Relaxed structures: MgMo on amorphous SiO2

The learned potential PET-MAD made the oxide and the electrode by melting and quenching. DFT then relaxed the atoms toward forces of 0.1 eV/Å.

A periodic stack of oxide and electrode (Mg31Mo31O68Si34), relaxed in r2SCAN:
164
Lattice="10.5 0 0 0 10.5 0 0 0 26.2531" pbc="T T T"
O 4.842 10.132 0.039
O 3.949 2.052 0.121
Si 2.083 7.244 0.109
O 1.659 5.679 0.201
O 6.221 7.914 0.258
O 8.142 3.35 0.37
Si 4.767 8.595 0.548
O 8.631 9.041 0.556
Si 2.649 2.575 0.893
O 6.411 1.455 1.121
Si 7.535 8.035 1.19
O 1.6 8.168 1.344
Si 7.767 2.254 1.534
O 8.25 6.576 1.457
O 1.928 1.389 1.714
O 9.009 1.209 1.755
O 3.161 3.701 1.939
O 4.478 8.659 2.136
O 7.005 8.461 2.662
O 10.407 9.473 2.708
Si 1.403 8.789 2.84
Si 9.6 0.353 3.023
O 7.42 2.943 2.979
Si 8.463 6.213 3.006
Si 1.828 1.121 3.309
Si 5.535 8.787 3.354
O 2.277 10.057 3.426
Si 3.444 3.606 3.529
O 9.438 4.942 3.485
O 0.253 1.283 3.775
O 4.989 3.297 3.837
O 7.067 6.022 3.84
O 1.846 7.539 3.791
O 9.414 7.253 3.898
O 5.756 10.289 3.891
O 8.406 0.154 4.047
O 2.635 2.292 4.081
O 3.018 5.05 4.107
Si 6.483 2.968 4.308
O 4.979 7.848 4.525
Si 9.893 5.925 4.755
Si 2.301 6.334 4.777
Si 7.014 0.09 4.9
O 6.696 1.67 5.274
O 0.857 5.782 5.35
Si 7.116 5.652 5.433
O 6.89 4.049 5.465
O 8.716 5.814 5.923
Mg 10.345 1.595 6.064
O 3.194 6.807 6.053
O 7.146 9.563 6.073
Si 4.731 7.685 6.183
O 6.067 6.457 6.362
Mg 7.663 2.54 7.265
Mg 8.637 9.262 7.256
Mg 1.41 10.152 7.529
Mg 9.473 5.989 7.896
Mg 2.006 6.895 8.015
Mg 1.214 3.291 8.079
Mg 6.455 6.813 8.474
Mg 4.212 8.958 8.784
Mg 9.59 0.751 9.229
Mo 10.299 8.345 9.306
Mg 3.5 1.456 9.409
Mo 9.244 3.639 9.59
Mg 6.382 3.939 9.639
Mg 6.421 0.901 9.922
Mg 3.507 4.613 9.984
Mo 0.75 5.404 10.033
Mo 1.625 9.842 10.301
Mo 8.276 5.991 10.463
Mo 0.811 2.432 10.787
Mg 7.645 8.845 10.759
Mo 5.108 6.945 10.938
Mo 2.39 7.188 10.901
Mo 4.613 9.427 11.526
Mo 8.387 2.334 11.589
Mo 10.247 7.671 11.557
Mo 10.269 0.178 11.978
Mg 5.11 2.596 12.129
Mo 9.789 4.694 12.113
Mo 2.658 0.972 12.153
Mo 6.629 5.26 12.185
Mo 2.258 4.112 12.57
Mo 1.864 8.959 12.774
Mo 7.01 0.402 12.939
Mo 0.395 2.698 13.352
Mg 3.731 6.786 13.38
Mg 6.407 7.983 13.357
Mo 8.611 6.18 13.541
Mo 0.897 6.488 13.622
Mo 7.578 3.292 13.77
Mo 4.241 10 13.892
Mg 9.477 8.886 14.03
Mo 3.081 2.191 14.295
Mo 8.968 1.16 14.383
Mo 1.22 0.303 14.457
Mg 4.811 4.365 14.57
Mo 5.76 1.519 14.745
Mo 9.697 4.286 15.05
Mo 1.718 4.726 15.085
Mo 1.913 8.208 15.196
Mg 7.155 9.818 15.799
Mg 7.222 5.489 15.986
Mo 0.666 1.984 16.125
Mg 4.726 7.95 16.07
Mg 10.055 6.846 16.204
Mg 3.116 0.146 16.547
Mg 8.107 2.402 16.727
Mg 10.379 9.85 16.78
Mg 3.254 3.166 16.956
Mg 2.467 6.438 17.308
Mg 0.195 4.275 17.709
Mg 0.736 1.581 18.805
O 3.151 9.488 20.101
O 3.199 1.842 20.234
O 4.499 4.347 20.169
O 7.716 0.179 20.301
O 4.826 7.129 20.333
O 9.802 8.908 20.559
O 5.689 2.065 20.709
Si 4.369 8.63 20.805
O 1.182 0.407 20.92
Si 2.826 0.398 20.887
Si 4.296 2.889 20.888
O 5.452 9.854 20.851
Si 6.38 0.671 21.096
Si 4.761 5.675 21.113
Si 8.46 9.589 21.244
Si 0.231 9.777 21.614
O 6.08 5.281 22.041
O 7.406 8.588 21.973
O 3.486 5.712 22.136
O 3.86 8.366 22.332
O 9.414 10.431 22.328
O 3.521 0.406 22.368
O 3.791 3.177 22.419
O 6.935 0.908 22.612
O 1.055 8.923 22.688
Si 3.468 4.543 23.271
Si 3.955 9.639 23.326
Si 6.768 8.473 23.485
Si 6.137 5.486 23.689
O 6.064 7.084 23.792
O 5.531 9.542 23.796
O 8.283 2.759 24.008
O 2.053 4.571 24.047
Si 7.326 1.456 24.076
O 4.756 4.812 24.256
Si 1.269 9.058 24.291
O 8.123 8.554 24.364
O 2.774 9.691 24.457
O 7.426 5.037 24.577
O 5.91 1.702 24.825
O 1.325 7.616 24.977
O 0 9.798 24.992
O 8.149 0.487 25.074
Si 8.504 3.927 25.122
O 10.041 4.503 25.126
Si 8.913 9.602 25.306
Si 1.156 4.513 25.413
O 1.54 3.121 26.124
Si 5.291 1.19 26.232
O 3.665 7.594 26.161

A periodic stack of oxide and electrode (Mg31Mo31O68Si34), relaxed in r2SCAN:
164
Lattice="10.5 0 0 0 10.5 0 0 0 27.0229" pbc="T T T"
O 1.772 5.544 0.039
O 4.116 0.01 0.176
O 3.165 3.306 0.361
O 10.483 7.326 0.771
O 5.659 8.477 0.886
Si 6.995 7.646 1.204
Si 0.914 6.105 1.295
Si 4.659 9.619 1.39
O 10.473 9.911 1.36
O 8.247 8.633 1.451
O 2.072 1.139 1.681
Si 9.823 8.464 1.73
Si 2.894 2.561 1.787
O 10.464 4.907 1.869
O 3.379 8.849 2.006
Si 0.55 0.731 2.119
O 10.261 2.172 2.142
O 5.485 0.05 2.421
O 4.294 2.348 2.53
O 1.885 6.708 2.452
O 6.734 6.766 2.537
O 1.97 3.526 2.691
Si 0.349 3.586 2.74
Si 3.036 7.662 3.047
O 10.044 7.87 3.234
O 4.261 6.643 3.314
Si 5.003 1.211 3.442
O 0.469 0.123 3.624
Si 5.762 6.959 3.848
O 6.211 1.905 4.239
O 10.44 3.75 4.271
O 3.897 0.52 4.404
O 2.704 8.484 4.43
O 5.66 8.43 4.612
Si 9.545 7.571 4.751
O 8.051 8.089 4.847
O 7.92 3.898 4.883
O 6.242 6.16 5.153
Si 3.205 9.836 5.243
Si 0.295 10.304 5.165
O 9.675 6.015 5.266
Si 6.856 2.786 5.447
Si 9.416 4.36 5.36
O 10.385 8.752 5.616
O 1.792 0.017 5.794
O 9.946 0.947 5.873
Si 6.767 8.049 5.905
O 5.761 3.487 6.391
O 7.63 1.755 6.451
O 3.943 9.423 6.572
O 9.668 3.541 6.77
Mg 4.039 7.504 6.842
Mg 6.049 5.362 6.943
Si 9.143 1.709 7.158
Mg 1.453 0.865 7.58
Mg 9.939 8.684 7.926
Mg 5.583 2.497 8.11
Mo 7.018 7.96 8.328
Mg 2.889 4.808 8.436
Mg 4.5 9.873 8.429
Mo 7.398 -0.001 8.754
Mg 10.426 3.475 8.763
Mo 2.221 7.935 9.2
Mo 4.867 6.849 9.33
Mo 9.649 0.822 9.413
Mo 2.945 1.92 9.622
Mg 7.551 5.429 9.676
Mg 0.062 6.23 9.798
Mo 1.607 10.245 10.145
Mo 5.509 1.074 10.5
Mo 7.896 2.536 10.556
Mg 4.971 4.003 10.582
Mo 6.616 8.829 10.616
Mo 9.199 8.87 10.665
Mo 3.018 6.226 10.908
Mo 1.848 3.874 11.063
Mg 3.811 9.006 11.194
Mo 9.609 4.131 11.627
Mo 1.055 8.158 11.561
Mg 0.31 1.538 11.752
Mo 5.619 6.771 11.847
Mo 8.094 0.383 11.984
Mo 3.251 1.753 11.97
Mo 8.665 6.781 12.033
Mo 7.212 4.537 12.453
Mo 5.73 10.188 12.636
Mo 1.034 5.805 12.719
Mo 6 2.247 12.847
Mo 1.963 10.149 13.137
Mg 3.894 4.481 13.275
Mo 8.702 2.343 13.431
Mo 3.105 7.298 13.511
Mo 7.987 8.486 13.564
Mg 1.131 2.961 13.981
Mo 0.059 8.008 14.021
Mo 10.057 0.039 14.098
Mo 6.225 6.253 14.076
Mg 9.226 5.168 14.445
Mg 4.01 0.979 14.699
Mg 7.256 0.466 14.973
Mg 5.256 8.728 14.981
Mo 2.231 8.822 15.24
Mg 6.642 3.652 15.314
Mg 1.367 6.016 15.726
Mg 9.336 2.064 16.234
Mg 1.525 0.822 16.299
Mg 3.567 3.567 16.291
Mg 4.215 6.492 16.259
Mg 7.708 6.981 16.3
Mg 9.885 9.046 16.579
Mg 5.56 1.499 17.403
Mg 3.766 9.465 17.558
Mg 0.933 3.427 17.743
Mg 6.95 9.328 17.832
O 0.779 2.935 19.79
O 2.969 1.756 20.675
O 6.593 5.323 20.733
O 5.462 0.569 20.823
Si 1.38 1.773 20.9
O 9.091 3.953 20.933
O 0.774 0.274 21.001
O 0.561 8.007 21.045
Si 0.193 3.859 21.076
Si 4.434 1.771 21.342
O 5.103 3.217 21.294
O 0.773 5.345 21.368
Si 8.036 5.067 21.492
O 8.905 6.423 21.632
Si 0.005 6.702 21.85
Si 0.666 9.412 21.899
Si 5.799 4.513 21.954
O 0.84 2.761 22.109
Si 5.388 10.383 22.325
O 4.606 8.971 22.395
O 4.367 1.103 22.843
O 7.241 4.356 22.77
O 1.999 9.296 22.824
O 9.783 9.345 22.794
O 4.686 5.193 22.88
O 6.756 10.371 23.176
O 0.161 7.035 23.456
Si 3.374 8.724 23.452
O 3.284 7.153 23.808
Si 9.693 8.235 24.03
O 0.43 1.104 24.135
Si 4.349 6.007 24.244
O 8.302 7.473 24.37
O 5.731 6.694 24.745
Si 6.885 0.035 24.803
O 3.773 9.492 24.809
O 8.355 0.647 25.148
Si 9.954 0.339 25.252
O 5.605 0.906 25.296
Si 1.338 1.835 25.324
O 3.67 5.01 25.334
O 10.129 9.203 25.278
O 2.872 1.347 25.354
O 1.451 3.453 25.425
Si 6.999 7.494 25.355
O 6.699 9.083 25.479
Si 4.098 0.343 25.637
Si 2.531 4.343 26.295
O 0.286 1.155 26.442
O 7.296 6.862 26.823

A periodic stack of oxide and electrode (Mg31Mo31O68Si34), relaxed in r2SCAN:
164
Lattice="10.5 0 0 0 10.5 0 0 0 27.3428" pbc="T T T"
O 3.008 6.031 0.034
Si 2.414 4.559 0.28
O 0.127 1.318 0.356
Si 1.039 8.778 0.359
Si 10.242 5.927 0.593
O 0.847 4.739 0.708
O 0.496 7.33 0.752
O 3.239 3.685 1.385
Si 3.329 2.05 1.483
O 5.652 7.478 1.457
O 9.087 5.925 1.718
O 0.983 9.722 1.667
Si 0.62 0.797 1.825
O 4.599 1.404 2.241
O 1.963 1.587 2.221
O 6.362 9.9 2.446
Si 6.165 8.296 2.761
O 9.972 1.008 2.95
Si 5.697 0.691 3.2
Si 8.791 6.531 3.183
O 7.635 7.68 3.183
O 6.676 1.912 3.68
O 10.255 6.907 3.844
O 4.933 8.145 3.841
O 8.259 5.293 4.062
O 9.954 3.188 4.422
Si 9.895 1.552 4.48
O 4.408 4.125 4.53
O 2.691 9.854 4.527
O 5.177 0.022 4.603
O 1.852 5.164 4.663
O 3.233 1.824 4.757
Si 4.188 9.234 4.827
Si 0.711 6.301 5.019
Si 9.041 4.346 5.093
O 0.688 0.977 5.242
Si 7.162 2.182 5.23
O 8.489 1.184 5.27
Si 2.273 0.672 5.419
Si 3.282 4.921 5.426
Si 4.29 2.786 5.482
O 7.809 3.577 5.807
O 1.483 7.472 5.776
O 10.099 5.349 5.933
O 5.71 2.203 6.027
O 3.799 6.256 6.077
O 3.947 8.695 6.337
O 3.307 3.624 6.57
Si 2.857 7.423 6.852
O 2.606 0.736 7.004
Mg 0.36 5.285 7.968
Mg 2.322 2.52 8.101
Mg 2.969 9.801 8.361
Mg 0.108 8.834 9.09
Mg 9.868 1.602 9.19
Mo 2.297 7.11 9.212
Mg 8.482 4.284 9.833
Mg 4.99 8.205 10.264
Mo 0.87 3.794 10.532
Mo 0.244 6.251 10.482
Mg 7.374 0.781 10.792
Mg 3.908 3.291 10.828
Mg 8.226 7.787 10.8
Mg 1.692 1.086 10.917
Mo 2.203 8.693 11.144
Mg 4.402 0.378 11.598
Mg 3.104 5.973 11.586
Mo 9.51 2.529 11.909
Mg 9.937 9.96 11.974
Mg 8.851 5.338 12.416
Mg 6.094 6.349 12.437
Mo 0.483 7.416 12.63
Mo 6.656 9.344 12.809
Mo 1.133 4.583 12.986
Mg 6.556 2.973 13.111
Mo 4.171 8.264 13.07
Mo 2.938 2.631 13.433
Mo 2.197 9.971 13.373
Mo 0.647 1.558 13.602
Mo 8.287 0.666 13.911
Mo 8.4 8.052 13.894
Mo 4.158 4.937 14.103
Mo 2.311 6.798 14.317
Mg 5.033 0.451 14.421
Mo 9.447 3.434 14.375
Mo 10.11 6.064 14.801
Mg 7.152 5.264 14.979
Mo 10.473 9.333 15.031
Mo 5.487 7.83 15.193
Mo 2.433 0.954 15.428
Mg 1.665 3.951 15.702
Mo 3.093 8.779 15.79
Mo 7.341 9.924 15.818
Mo 10.04 1.16 16.128
Mo 7.912 2.354 16.07
Mg 4.799 2.924 16.054
Mo 3.974 5.96 16.261
Mo 8.526 7.441 16.54
Mo 1.072 7.204 16.66
Mo 9.465 5.157 16.892
Mo 4.293 10.373 17.088
Mg 6.603 5.255 17.718
Mg 1.271 9.945 17.793
Mo 8.901 10.037 17.756
Mg 2.623 2.17 18.021
Mg 6.291 8.443 18.04
Mg 6.552 1.311 18.419
Mg 1.758 5.121 18.372
Mg 3.287 7.814 18.419
Mg 9.658 2.54 18.54
Mg 9.946 7.345 18.991
Mg 4.279 0.135 19.836
Si 9.047 0.077 20.241
O 5.801 1.442 20.326
O 9.692 1.815 20.488
O 10.223 9.706 21.143
O 10.383 6.951 21.156
O 0.309 4.154 21.305
O 7.856 0.175 21.457
Si 6.338 0.675 21.616
O 5.18 9.896 21.608
Si 10.095 2.713 21.763
Si 0.341 5.61 22.047
Si 10.192 8.391 22.044
O 1.824 5.979 22.615
O 8.825 3.17 22.704
O 3.53 8.038 22.694
O 8.73 8.206 22.666
O 0.579 1.867 22.754
Si 4.796 9.004 22.936
O 6.128 1.311 23.116
O 0.913 8.352 23.128
O 9.787 5.525 23.282
O 6.123 8.149 23.268
Si 2.204 7.379 23.371
Si 7.642 8.256 23.824
Si 9.21 4.153 23.951
O 4.427 10.088 24.09
Si 5.265 0.955 24.446
Si 0.494 1.968 24.373
O 10.464 3.465 24.73
O 7.817 9.619 24.663
O 7.881 7.029 24.803
O 4.345 2.209 24.872
O 2.483 7.11 24.941
O 1.895 1.578 25.035
O 7.978 4.462 24.95
O 9.938 0.961 25.051
O 6.078 0.617 25.806
Si 8.02 5.831 25.837
Si 3.075 2.279 25.869
Si 7.251 10.065 26.114
O 2.607 3.787 26.205
O 4.762 7.51 26.232
Si 3.177 7.303 26.396
O 9.483 5.84 26.519
Si 9.907 0.404 26.561
O 0.098 9.437 26.561
O 6.841 6.039 26.924
O 6.897 8.74 26.948
O 8.363 0.319 26.991
O 2.539 8.599 27.125
Si 6.028 7.419 27.233
O 3.353 1.516 27.278

A periodic stack of oxide and electrode (Mg31Mo31O68Si34), relaxed in r2SCAN:
164
Lattice="10.5 0 0 0 10.5 0 0 0 26.5156" pbc="T T T"
Si 7.767 4.401 0.207
O 6.483 5.39 0.191
O 3.713 9.131 0.244
O 0.436 3.153 0.637
Si 4.969 5.774 0.642
O 9.066 5.07 0.912
O 2.979 2.548 0.964
O 8.611 9.312 1.042
O 7.456 3.077 1.097
O 1.113 5.582 1.362
Si 10.452 4.453 1.457
O 4.878 7.13 1.543
O 4.483 4.594 1.627
Si 3.822 8.35 1.674
Si 4.01 3.125 2.047
O 5.284 2.123 2.135
O 2.353 7.809 2.067
Si 1.161 6.817 2.408
O 10.221 7.562 2.357
Si 9.459 8.982 2.361
Si 6.787 2.601 2.478
O 0.097 10.096 2.592
O 4.256 9.344 2.866
O 10.284 4.143 3.068
O 7.691 1.452 3.205
O 1.364 1.653 3.47
O 3.367 3.267 3.536
O 6.654 3.838 3.573
O 8.409 9.06 3.615
Si 0.58 0.323 3.94
O 1.328 6.121 3.884
O 7.771 6.526 3.947
Si 0.454 4.845 4.369
Si 4.741 9.529 4.391
Si 2.299 2.514 4.468
Si 7.507 8.062 4.471
O 5.215 0.562 4.58
O 5.998 8.507 4.635
Si 8.35 1.364 4.705
O 9.796 0.764 4.797
O 1.416 9.922 4.959
Si 6.968 3.642 5.143
O 8.406 2.903 5.241
O 1.364 3.728 5.188
O 9.813 5.404 5.395
Si 8.354 6.053 5.405
O 2.837 1.529 5.616
O 3.708 9.323 5.603
O 7.416 0.586 5.783
O 5.853 2.745 5.882
Si 5.859 1.096 5.971
O 7.223 5.018 6.019
O 8.162 7.607 6.004
Si 2.5 10.381 6.168
O 5.268 0.632 7.374
Mg 1.399 3.624 7.503
Mg 7.978 8.077 8.087
Mg 7.123 4.542 8.232
Mg 5.117 9.516 8.644
Mg 2.739 1.067 8.781
Mg 5.664 1.898 8.915
Mg 8.483 0.465 9.323
Mg 3.868 4.161 9.422
Mg 1.198 5.795 9.647
Mg 1.951 8.659 9.698
Mg 9.952 3.283 10.144
Mg 5.533 6.545 10.086
Mg 8.656 6.059 10.236
Mo 6.96 8.845 10.588
Mo 6.787 3.598 10.848
Mg 0.993 0.78 11.07
Mo 6.179 0.518 11.346
Mg 9.643 8.718 11.346
Mo 3.837 9.906 11.427
Mo 4.067 2.159 11.499
Mo 2.157 3.945 11.86
Mo 8.649 1.263 11.992
Mg 3.027 6.72 12.054
Mo 4.971 4.642 12.179
Mo 0.2 5.719 12.341
Mo 5.544 8.275 12.536
Mo 8.73 4.146 12.56
Mo 7.171 6.227 12.639
Mo 1.593 8.913 12.73
Mo 6.629 2.55 13.236
Mo 0.469 2.704 13.15
Mo 2.509 1.177 13.479
Mo 7.58 9.956 13.487
Mo 10.398 10.449 13.601
Mo 5.196 0.522 13.737
Mo 9.247 7.37 13.977
Mo 4.252 3.238 14.186
Mo 2.105 4.815 14.357
Mg 4.655 6.043 14.607
Mg 3.657 8.916 14.629
Mo 1.096 7.376 14.714
Mo 7.276 4.892 14.834
Mg 8.84 1.977 14.889
Mo 10.113 4.729 14.872
Mg 6.623 7.914 15.276
Mo 9.191 9.271 15.576
Mo 1.308 2.708 15.805
Mg 1.493 10.211 15.931
Mo 3.756 1.428 16.063
Mg 6.685 0.158 16.219
Mg 6.155 2.898 16.512
Mo 8.879 6.485 16.503
Mo 3.497 3.765 16.731
Mo 8.765 4.123 16.812
Mg 3.057 6.753 16.86
Mg 9.648 0.999 17.4
Mg 0.869 4.999 17.547
Mg 6.229 5.86 17.513
Mg 0.421 8.101 17.643
Mg 4.228 9.56 17.598
Mg 7.851 8.578 18.072
Mg 2.296 1.602 18.474
Si 4.121 4.133 19.309
O 5.593 5.365 19.297
O 2.678 4.368 20.196
O 1.697 1.879 20.25
O 7.813 3.761 20.274
Si 6.368 4.543 20.505
O 5.118 3.492 20.587
O 10.499 3.871 20.705
Si 1.591 3.326 20.874
O 9.253 1.569 21.146
O 0.086 9.63 21.141
Si 9.084 3.211 21.157
O 8.662 7.483 21.426
O 6.645 5.669 21.668
Si 9.947 0.413 22.031
Si 9.721 8.545 22.056
Si 7.561 6.757 22.422
O 1.791 3.313 22.504
O 8.674 3.54 22.692
O 8.926 9.817 22.771
O 0.156 7.698 23.081
O 6.752 8.003 23.083
O 0.328 1.004 23.278
O 2.608 5.521 23.572
O 8.349 6.004 23.618
Si 1.623 4.246 23.779
Si 8.972 4.538 23.913
O 0.073 4.657 24.068
O 3.444 7.881 24.333
O 5.103 9.855 24.34
Si 6.44 8.867 24.405
Si 0.505 7.999 24.64
O 1.259 9.436 24.657
Si 0.625 0.412 24.772
Si 2.873 6.467 24.84
O 7.566 9.714 25.135
O 2.166 3.675 25.197
O 8.22 3.972 25.234
Si 4.35 8.774 25.314
O 1.39 6.878 25.39
O 5.742 7.897 25.542
O 9.643 8.148 25.497
O 9.785 0.312 25.681
O 1.645 1.261 25.658
O 3.87 5.865 25.963
Si 8.898 9.503 25.977
Si 1.8 2.673 26.395

A periodic stack of oxide and electrode (Mg31Mo31O68Si34), relaxed in r2SCAN:
164
Lattice="10.5 0 0 0 10.5 0 0 0 26.8713" pbc="T T T"
O 5.704 4.797 0.059
Si 0.674 6.45 0.163
O 1.317 2.185 0.355
Si 0.371 3.522 0.541
O 7.527 9.961 0.555
O 4.569 8.415 0.69
O 0.889 10.117 0.821
O 0.889 5.007 0.888
O 0.255 7.584 1.258
Si 5.54 5.521 1.476
O 6.76 6.662 1.636
O 9.785 3.268 1.734
O 4.034 6.105 1.653
Si 0.955 8.907 1.901
Si 3.904 7.709 1.982
O 5.957 0.762 2.077
Si 7.382 10.411 2.065
O 2.458 8.393 2.247
O 8.803 0.628 2.483
O 6.091 4.752 2.845
O 8.744 5.398 3.032
Si 7.235 5.95 3.049
O 7.148 9.218 3.142
Si 9.508 3.978 3.167
O 0.222 9.514 3.244
O 4.779 7.853 3.322
Si 5.336 0.998 3.548
Si 9.96 0.407 3.648
O 4.194 2.092 3.824
O 0.568 1.566 3.993
O 0.363 4.157 4.024
O 8.575 3.022 4.075
Si 6.072 8.444 4.096
O 6.991 6.953 4.315
O 4.87 10.116 4.302
O 6.617 1.417 4.375
O 9.015 0.508 5.006
Si 8.015 1.805 4.957
Si 0.786 2.903 4.994
O 2.359 3.154 5.322
Si 3.699 2.284 5.379
O 6.031 8.686 5.72
O 3.374 0.826 6.029
Si 4.653 9.945 6.064
O 4.848 2.99 6.339
O 7.583 2.407 6.401
O 0.003 2.892 6.405
Mg 7.129 7.203 6.507
O 5.739 0.544 6.854
Si 6.115 2.196 7.29
Mg 8.803 3.583 7.389
Mg 2.94 8.158 7.446
Mg 10.46 9.291 7.529
Mg 2.57 0.537 7.919
Mg 4.281 3.96 8.272
Mg 0.875 2.979 8.391
Mg 9.904 6.138 8.402
Mg 5.385 0.322 8.856
Mg 8.496 0.803 9.004
Mg 6.976 5.574 9.292
Mg 8.256 8.394 9.348
Mg 5.026 7.972 9.567
Mo 6.604 2.746 9.71
Mo 9.031 3.643 10.212
Mg 1.067 8.14 10.173
Mg 0.585 0.548 10.316
Mo 3.13 2.21 10.411
Mg 1.586 5.182 10.39
Mo 3.488 10.317 10.734
Mo 6.683 10.084 11.088
Mg 4.672 4.515 11.2
Mo 9.258 6.403 11.258
Mo 8.474 1.72 11.684
Mo 0.862 2.881 11.729
Mo 6.775 7.551 11.662
Mg 3.32 7.216 11.857
Mo 9.5 9.175 11.977
Mo 5.725 1.758 12.084
Mo 7.366 4.511 12.133
Mo 1.817 9.671 12.581
Mo 4.891 9.378 12.677
Mo 0.817 6.798 12.891
Mo 2.972 1.702 13.111
Mo 9.568 4.21 13.156
Mo 10.396 1.055 13.294
Mo 2.205 4.415 13.283
Mo 7.687 10.14 13.432
Mo 8.397 7.07 13.499
Mg 5.181 6.26 13.589
Mo 5.24 3.523 13.935
Mo 7.786 2.284 14.171
Mo 10.486 8.779 14.228
Mo 4.986 0.812 14.39
Mo 3.083 8.736 14.498
Mo 0.664 2.955 14.82
Mo 7.576 5.026 14.931
Mo 2.501 6.365 14.908
Mg 5.935 8.399 15.098
Mo 1.829 0.624 15.175
Mg 10.298 5.868 15.435
Mg 3.32 3.116 15.85
Mg 9.586 0.577 15.941
Mo 6.364 3.057 16.029
Mg 8.532 8.054 16.262
Mg 5.021 5.586 16.413
Mg 6.869 0.311 16.466
Mg 1.268 8.736 16.725
Mg 3.918 0.07 16.938
Mg 8.244 4.74 17.642
Mg 1.158 2.053 17.727
Mg 1.955 5.754 17.652
O 7.332 4.769 19.299
Si 10.485 4.476 19.43
O 1.126 5.93 19.589
O 0.982 3.003 19.701
Si 7.926 4.992 20.735
O 9.513 4.426 20.775
O 2.044 0.755 20.908
O 2.055 8.407 20.924
Si 1.528 6.808 20.974
Si 1.119 2.128 21.113
O 8.109 6.585 21.091
O 9.144 8.976 21.234
O 10.136 1.389 21.298
O 2.647 5.808 21.604
O 0.177 6.874 21.821
Si 1.922 9.84 21.77
O 6.978 4.338 21.909
Si 9.168 7.465 21.911
Si 9.604 10.421 21.89
O 1.782 3.243 22.179
O 4.326 3.925 22.505
O 8.229 0.291 22.627
Si 2.809 4.517 22.598
O 0.491 9.902 22.576
Si 5.9 3.696 22.918
O 2.943 10.021 23.015
O 6.268 2.095 23.067
O 8.834 7.281 23.488
Si 7.56 1.321 23.658
O 8.729 2.393 24.054
O 2.528 5.278 24.054
O 1.959 8.038 24.277
O 6.037 4.334 24.392
Si 2.426 9.611 24.51
Si 2.693 6.689 24.882
O 7.256 0.458 24.997
O 4.254 7.069 25.14
Si 8.81 7.081 25.09
O 1.388 0.176 25.213
O 7.672 6.001 25.536
O 6.173 8.692 25.517
O 3.708 9.633 25.481
Si 9.031 2.61 25.624
O 8.689 8.621 25.603
Si 6.818 4.635 25.759
O 10.153 6.502 25.788
O 10.199 3.676 25.934
Si 7.441 9.605 25.875
Si 4.672 8.426 25.95
O 9.647 1.2 26.247
O 7.689 3.32 26.219
O 2.136 6.665 26.4
Si 0.712 0.779 26.582
